Relaxed structures from a DFT study of AlMe3 adsorbed on bare β-Ga2O3(010)

They can include metastable forms and reference structures, such as a clean host or a free molecule. Learned potentials proposed many of the starting structures, and made any amorphous part.

A slab (AlC3Ga48H9O72), relaxed in r2SCAN+rVV10 with the first 40 atoms held:
133
Lattice="11.595 0 0 -2.9132 11.8541 0 0 0 29" pbc="T T F"
O 1.456 0.069 5.014
O 7.253 0.069 5.014
O 1.499 3.641 5.036
O 7.296 3.641 5.036
O 4.134 3.983 5
O 9.931 3.983 5
O -1.263 7.878 5.001
O 4.535 7.878 5.001
O 1.372 8.219 5.035
O 7.17 8.219 5.035
O 1.415 11.791 5.014
O 7.213 11.791 5.014
Ga 1.415 1.8 5.404
Ga 7.213 1.8 5.404
Ga -0.049 4.481 5.366
Ga 5.748 4.481 5.366
Ga 2.92 7.38 5.366
Ga 8.718 7.38 5.366
Ga 1.456 10.06 5.404
Ga 7.253 10.06 5.404
Ga 4.34 0.983 6.488
Ga 10.137 0.983 6.488
Ga 3.006 4.064 6.47
Ga 8.803 4.064 6.47
Ga -0.135 7.796 6.471
Ga 5.663 7.796 6.471
Ga -1.469 10.877 6.488
Ga 4.329 10.877 6.488
O 0.099 5.854 6.574
O 5.896 5.854 6.574
O 2.772 6.006 6.574
O 8.57 6.006 6.574
O 0.068 2.008 6.723
O 5.866 2.008 6.723
O 2.818 2.07 6.684
O 8.616 2.07 6.684
O 0.053 9.79 6.684
O 5.85 9.79 6.684
O 2.803 9.852 6.723
O 8.6 9.852 6.723
O 4.188 4.075 8.041
O 4.511 7.785 8.049
O 1.487 0.007 8.084
O 4.292 0.017 8.117
O 10.072 0.024 8.093
O 1.567 3.877 8.12
O 7.371 3.878 8.129
O 9.996 4.067 8.078
O -1.306 7.754 8.072
O 1.316 7.97 8.121
O 7.152 7.991 8.135
O 4.371 11.845 8.11
Ga 7.125 1.889 8.186
Ga 0.025 4.93 8.203
Ga 5.803 4.911 8.184
Ga 8.673 6.905 8.215
Ga 2.884 6.956 8.185
Ga 1.321 1.909 8.253
Ga 1.54 9.964 8.255
Ga 7.352 9.969 8.258
Ga 3.022 4.032 9.54
Ga 8.803 4.011 9.544
Ga 5.711 7.857 9.531
Ga 10.137 1.006 9.615
O 5.851 1.94 9.62
Ga -0.101 7.836 9.55
O 0.099 9.785 9.618
O 5.921 9.829 9.649
Ga 4.364 10.826 9.647
Ga -1.421 10.85 9.598
Ga 4.282 0.963 9.692
O 2.77 2.045 9.674
O 8.545 2.077 9.676
O 0.007 5.895 9.75
O 2.828 5.934 9.678
O 5.948 5.946 9.664
O 2.755 9.967 9.723
O 0.155 1.871 9.758
O 8.699 5.902 9.763
O 8.505 10.112 9.774
O 4.345 4.017 10.997
O 4.455 7.861 11.004
Ga 6.96 1.89 11.079
O 1.591 3.874 11.084
O -1.335 7.979 11.086
O 1.433 7.989 11.124
O 7.207 8.05 11.081
O 7.36 0.034 11.185
O 7.319 3.839 11.209
O 10.091 3.755 11.233
O -1.254 11.77 11.222
O 4.371 0.031 11.294
O 10.017 0.257 11.316
Ga 1.482 1.859 11.343
Ga 0.056 4.891 11.339
Ga 5.819 5.059 11.292
Ga 2.935 6.868 11.3
Ga 8.712 6.999 11.312
Ga 1.767 9.956 11.4
Ga 7.38 10.087 11.393
Ga 10.289 1.814 12.289
Ga 5.762 7.84 12.341
Ga 3.043 4.088 12.356
Ga 8.707 4.255 12.447
Ga 0.03 7.708 12.385
Ga -1.38 10.374 12.412
O 3.01 2.274 12.622
O 5.899 9.669 12.638
O 6.088 1.844 12.773
O 0.336 2.038 12.798
O 2.932 5.817 12.774
O 0.013 5.974 12.779
O 8.728 5.969 12.802
O 5.884 6.099 12.768
O 0.159 9.533 12.797
O 2.952 9.886 12.777
O 8.583 9.938 12.795
Ga 4.45 10.837 12.75
Ga 4.338 1.004 12.912
O 8.768 2.49 13.186
Al 7.31 1.835 14.039
C 4.088 0.126 14.631
H 1.638 10.996 14.643
C 4.886 11.702 14.613
H 3.017 0.022 14.823
H 5.202 10.671 14.807
H 8.714 0.37 14.938
H 4.49 0.752 15.431
H 6.788 3.903 15.394
H 4.095 11.849 15.358
C 6.941 2.847 15.645
H 6.04 2.52 16.168
H 7.766 2.808 16.362

A slab (AlC3Ga48H9O72), relaxed in r2SCAN+rVV10 with the first 40 atoms held:
133
Lattice="11.595 0 0 -2.9132 11.8541 0 0 0 29" pbc="T T F"
O 1.456 0.069 5.014
O 7.253 0.069 5.014
O 1.499 3.641 5.036
O 7.296 3.641 5.036
O 4.134 3.983 5
O 9.931 3.983 5
O -1.263 7.878 5.001
O 4.535 7.878 5.001
O 1.372 8.219 5.035
O 7.17 8.219 5.035
O 1.415 11.791 5.014
O 7.213 11.791 5.014
Ga 1.415 1.8 5.404
Ga 7.213 1.8 5.404
Ga -0.049 4.481 5.366
Ga 5.748 4.481 5.366
Ga 2.92 7.38 5.366
Ga 8.718 7.38 5.366
Ga 1.456 10.06 5.404
Ga 7.253 10.06 5.404
Ga 4.34 0.983 6.488
Ga 10.137 0.983 6.488
Ga 3.006 4.064 6.47
Ga 8.803 4.064 6.47
Ga -0.135 7.796 6.471
Ga 5.663 7.796 6.471
Ga -1.469 10.877 6.488
Ga 4.329 10.877 6.488
O 0.099 5.854 6.574
O 5.896 5.854 6.574
O 2.772 6.006 6.574
O 8.57 6.006 6.574
O 0.068 2.008 6.723
O 5.866 2.008 6.723
O 2.818 2.07 6.684
O 8.616 2.07 6.684
O 0.053 9.79 6.684
O 5.85 9.79 6.684
O 2.803 9.852 6.723
O 8.6 9.852 6.723
O 4.188 4.075 8.041
O 4.511 7.785 8.049
O 1.487 0.007 8.084
O 4.292 0.017 8.117
O 10.072 0.024 8.092
O 1.567 3.877 8.12
O 7.371 3.878 8.129
O 9.996 4.067 8.078
O -1.306 7.754 8.072
O 1.316 7.97 8.121
O 7.152 7.991 8.135
O 4.371 11.845 8.11
Ga 7.125 1.889 8.186
Ga 0.025 4.93 8.202
Ga 5.803 4.911 8.184
Ga 8.673 6.905 8.215
Ga 2.884 6.956 8.185
Ga 1.321 1.91 8.253
Ga 1.54 9.964 8.255
Ga 7.351 9.969 8.258
Ga 3.021 4.032 9.54
Ga 8.803 4.011 9.544
Ga 5.711 7.856 9.531
Ga 10.137 1.006 9.614
O 5.851 1.94 9.619
Ga -0.102 7.835 9.55
O 0.099 9.785 9.618
O 5.921 9.829 9.649
Ga 4.363 10.826 9.646
Ga -1.421 10.85 9.598
Ga 4.282 0.963 9.691
O 2.77 2.045 9.674
O 8.544 2.078 9.677
O 0.007 5.895 9.749
O 2.828 5.934 9.678
O 5.947 5.946 9.664
O 2.755 9.967 9.723
O 0.155 1.871 9.758
O 8.698 5.902 9.763
O 8.505 10.112 9.774
O 4.344 4.017 10.997
O 4.455 7.861 11.004
Ga 6.959 1.89 11.078
O 1.591 3.874 11.084
O -1.335 7.979 11.087
O 1.433 7.989 11.124
O 7.206 8.05 11.081
O 7.36 0.034 11.185
O 7.318 3.839 11.21
O 10.091 3.755 11.233
O -1.254 11.77 11.222
O 4.371 0.032 11.293
O 10.017 0.256 11.315
Ga 1.482 1.859 11.343
Ga 0.055 4.891 11.338
Ga 5.819 5.06 11.292
Ga 2.935 6.868 11.3
Ga 8.711 6.998 11.312
Ga 1.766 9.956 11.399
Ga 7.379 10.087 11.392
Ga 10.288 1.813 12.289
Ga 5.761 7.841 12.341
Ga 3.042 4.088 12.356
Ga 8.707 4.254 12.447
Ga 0.029 7.708 12.385
Ga -1.381 10.373 12.41
O 3.009 2.274 12.622
O 5.899 9.669 12.638
Ga 4.449 10.837 12.749
O 6.087 1.844 12.773
O 0.335 2.037 12.798
O 2.932 5.817 12.774
O 0.013 5.974 12.779
O 8.727 5.969 12.802
O 5.883 6.099 12.768
O 0.159 9.532 12.797
O 2.952 9.886 12.776
O 8.582 9.937 12.795
Ga 4.337 1.004 12.912
O 8.767 2.49 13.187
Al 7.309 1.837 14.039
C 4.09 0.125 14.63
H 1.64 10.995 14.639
C 4.88 11.704 14.613
H 3.02 0.021 14.825
H 5.195 10.672 14.811
H 8.705 0.373 14.943
H 4.494 0.75 15.429
H 6.787 3.906 15.391
H 4.083 11.85 15.353
C 6.939 2.851 15.644
H 6.036 2.525 16.165
H 7.761 2.811 16.363

A slab (AlC3Ga48H9O72), relaxed in r2SCAN+rVV10 with the first 40 atoms held:
133
Lattice="11.595 0 0 -2.9132 11.8541 0 0 0 29" pbc="T T F"
O 1.456 0.069 5.014
O 7.253 0.069 5.014
O 1.499 3.641 5.036
O 7.296 3.641 5.036
O 4.134 3.983 5
O 9.931 3.983 5
O -1.263 7.878 5.001
O 4.535 7.878 5.001
O 1.372 8.219 5.035
O 7.17 8.219 5.035
O 1.415 11.791 5.014
O 7.213 11.791 5.014
Ga 1.415 1.8 5.404
Ga 7.213 1.8 5.404
Ga -0.049 4.481 5.366
Ga 5.748 4.481 5.366
Ga 2.92 7.38 5.366
Ga 8.718 7.38 5.366
Ga 1.456 10.06 5.404
Ga 7.253 10.06 5.404
Ga 4.34 0.983 6.488
Ga 10.137 0.983 6.488
Ga 3.006 4.064 6.47
Ga 8.803 4.064 6.47
Ga -0.135 7.796 6.471
Ga 5.663 7.796 6.471
Ga -1.469 10.877 6.488
Ga 4.329 10.877 6.488
O 0.099 5.854 6.574
O 5.896 5.854 6.574
O 2.772 6.006 6.574
O 8.57 6.006 6.574
O 0.068 2.008 6.723
O 5.866 2.008 6.723
O 2.818 2.07 6.684
O 8.616 2.07 6.684
O 0.053 9.79 6.684
O 5.85 9.79 6.684
O 2.803 9.852 6.723
O 8.6 9.852 6.723
O 1.489 0.007 8.079
O 4.296 -0.001 8.089
O 10.094 -0.001 8.086
O 1.571 3.894 8.11
O 7.359 3.881 8.125
O 4.193 4.086 8.055
O 9.979 4.075 8.059
O -1.29 7.773 8.097
O 4.487 7.784 8.06
O 7.114 7.976 8.131
O 4.375 11.843 8.096
Ga 1.339 1.917 8.23
Ga 7.129 1.901 8.241
Ga 0.006 4.92 8.177
Ga 5.813 4.929 8.194
Ga 2.865 6.938 8.2
Ga 8.677 6.942 8.2
O 1.316 7.975 8.162
Ga 7.343 9.945 8.249
Ga 1.541 9.94 8.259
Ga 3.018 4.042 9.543
Ga 8.786 4.021 9.55
Ga 4.334 1.024 9.591
Ga 10.13 1.03 9.579
O 2.784 2.07 9.639
Ga -0.122 7.827 9.641
Ga 5.661 7.835 9.552
Ga -1.442 10.829 9.573
Ga 4.336 10.829 9.606
O 0.131 1.928 9.703
O 5.953 1.873 9.732
O 8.565 2.051 9.654
O 0.049 5.909 9.704
O 2.836 5.95 9.73
O 5.852 5.934 9.71
O 8.642 5.93 9.716
O 0.098 9.79 9.662
O 5.901 9.793 9.671
O 8.539 9.974 9.738
O 2.716 9.977 9.766
O 1.543 0.006 11.129
O 1.568 3.852 11.079
O 4.295 3.922 11.059
O 7.329 3.866 11.124
O 10.049 3.879 11.063
O 4.408 7.923 11.088
O 7.192 8.004 11.142
O 4.253 0.111 11.209
O 10.049 0.079 11.188
Ga 0 4.847 11.208
O -1.347 7.868 11.171
O 4.456 11.775 11.217
Ga 1.341 1.897 11.273
Ga 7.131 1.858 11.321
Ga 5.81 4.954 11.309
Ga 2.848 6.934 11.341
Ga 8.694 6.892 11.322
O 1.296 7.977 11.274
Ga 7.376 9.992 11.335
Ga 1.535 10.013 11.376
Ga 10.198 1.441 12.397
Ga 4.399 1.461 12.428
Ga 2.968 4.128 12.382
Ga 8.727 4.097 12.418
Ga 5.764 7.727 12.39
Ga 4.318 10.412 12.435
Ga -1.495 10.587 12.426
Ga -0.144 7.821 12.642
O 0.072 9.81 12.64
O 8.635 2.249 12.734
O 0.102 5.831 12.715
O 0.212 1.98 12.755
O 6.011 1.962 12.798
O 2.854 2.305 12.772
O 2.917 5.849 12.794
O 8.757 5.836 12.793
O 5.858 5.998 12.786
O 5.867 9.567 12.762
O 2.713 9.915 12.822
O 8.507 10.028 12.811
H -1.776 8.492 14.345
H 10.359 3.306 14.511
Al -0.059 5.579 14.453
C -0.894 7.862 14.512
C 10.217 4.253 15.047
H 9.169 4.558 14.967
H -1.377 7.005 15.02
H 2.111 6.727 15.237
H -0.233 8.365 15.215
C 1.481 5.909 15.592
H 2.127 5.026 15.656
H 10.38 3.998 16.099
H 1.166 6.134 16.616

A slab (AlC3Ga48H9O72), relaxed in r2SCAN+rVV10 with the first 40 atoms held:
133
Lattice="11.595 0 0 -2.9132 11.8541 0 0 0 29" pbc="T T F"
O 1.456 0.069 5.014
O 7.253 0.069 5.014
O 1.499 3.641 5.036
O 7.296 3.641 5.036
O 4.134 3.983 5
O 9.931 3.983 5
O -1.263 7.878 5.001
O 4.535 7.878 5.001
O 1.372 8.219 5.035
O 7.17 8.219 5.035
O 1.415 11.791 5.014
O 7.213 11.791 5.014
Ga 1.415 1.8 5.404
Ga 7.213 1.8 5.404
Ga -0.049 4.481 5.366
Ga 5.748 4.481 5.366
Ga 2.92 7.38 5.366
Ga 8.718 7.38 5.366
Ga 1.456 10.06 5.404
Ga 7.253 10.06 5.404
Ga 4.34 0.983 6.488
Ga 10.137 0.983 6.488
Ga 3.006 4.064 6.47
Ga 8.803 4.064 6.47
Ga -0.135 7.796 6.471
Ga 5.663 7.796 6.471
Ga -1.469 10.877 6.488
Ga 4.329 10.877 6.488
O 0.099 5.854 6.574
O 5.896 5.854 6.574
O 2.772 6.006 6.574
O 8.57 6.006 6.574
O 0.068 2.008 6.723
O 5.866 2.008 6.723
O 2.818 2.07 6.684
O 8.616 2.07 6.684
O 0.053 9.79 6.684
O 5.85 9.79 6.684
O 2.803 9.852 6.723
O 8.6 9.852 6.723
O 4.277 0.031 8.096
O 7.288 0.013 8.082
O 10.083 0.003 8.084
O 1.577 3.877 8.124
O 7.364 3.877 8.128
O 4.19 4.067 8.085
O 9.983 4.068 8.055
O -1.283 7.777 8.055
O 4.497 7.764 8.068
O 1.349 7.989 8.135
O 7.122 7.966 8.124
O -1.433 11.84 8.116
Ga 1.34 1.888 8.192
Ga 7.116 1.914 8.238
Ga 0.01 4.906 8.185
Ga 5.814 4.926 8.201
Ga 2.879 6.916 8.207
Ga 8.688 6.944 8.192
Ga 7.338 9.948 8.252
Ga 1.539 9.972 8.261
Ga -0.082 7.843 9.545
Ga 4.338 1.001 9.629
Ga 10.107 0.978 9.605
O 0.084 1.942 9.638
Ga 2.995 4.025 9.567
Ga 8.819 4.034 9.558
Ga 5.698 7.842 9.553
O 5.891 9.798 9.611
Ga 4.361 10.846 9.591
O 5.951 1.883 9.74
O 8.577 2.049 9.691
O 2.755 2.071 9.679
O 0.116 5.913 9.685
O 2.902 5.923 9.75
O 5.814 5.901 9.74
O 8.633 5.928 9.695
O 0.116 9.835 9.653
O 8.522 10.003 9.734
Ga -1.444 10.832 9.675
O 2.685 10.13 9.782
O -1.353 7.87 10.998
Ga 1.248 1.869 11.112
O 7.386 3.875 11.1
O 10.119 3.949 11.071
O 1.38 8.043 11.061
O 4.452 7.996 11.071
O 7.199 8.002 11.107
O 1.546 0.003 11.217
O 4.3 3.778 11.222
O 1.593 3.866 11.179
O 4.531 11.783 11.204
O 10.126 0.104 11.258
O 4.217 0.308 11.346
Ga 7.227 1.855 11.291
Ga 5.842 4.912 11.33
Ga 0.032 5 11.308
Ga 8.715 6.908 11.299
Ga 2.9 7.022 11.293
Ga 7.53 9.98 11.407
Ga 1.524 10.092 11.401
Ga 4.516 1.877 12.313
Ga -0.051 7.814 12.348
Ga 10.287 1.505 12.431
Ga 8.778 4.148 12.406
Ga 5.803 7.733 12.382
Ga 4.375 10.4 12.403
Ga 2.92 4.305 12.482
O 0.072 9.631 12.642
O 0.33 2.042 12.721
O 6.179 2.03 12.788
O 8.76 2.329 12.812
O 8.698 5.876 12.785
O 2.928 6.027 12.797
O 5.805 5.995 12.771
O 0.063 6.069 12.76
O 5.927 9.569 12.773
O 2.751 9.942 12.781
O 8.695 9.881 12.773
Ga -1.38 10.81 12.843
O 3.177 2.671 13.344
H 1.415 1 14.093
C 1.99 0.112 14.395
H 3.081 0.147 14.356
H 0.951 4.101 14.885
Al 2.731 2.242 15.056
H -1.26 11.54 15.337
H 5.076 1.268 15.502
C 1.247 3.362 15.638
H 0.35 2.774 15.853
C 4.321 1.804 16.087
H 4.803 2.715 16.455
H 1.492 3.913 16.55
H 4.093 1.189 16.962
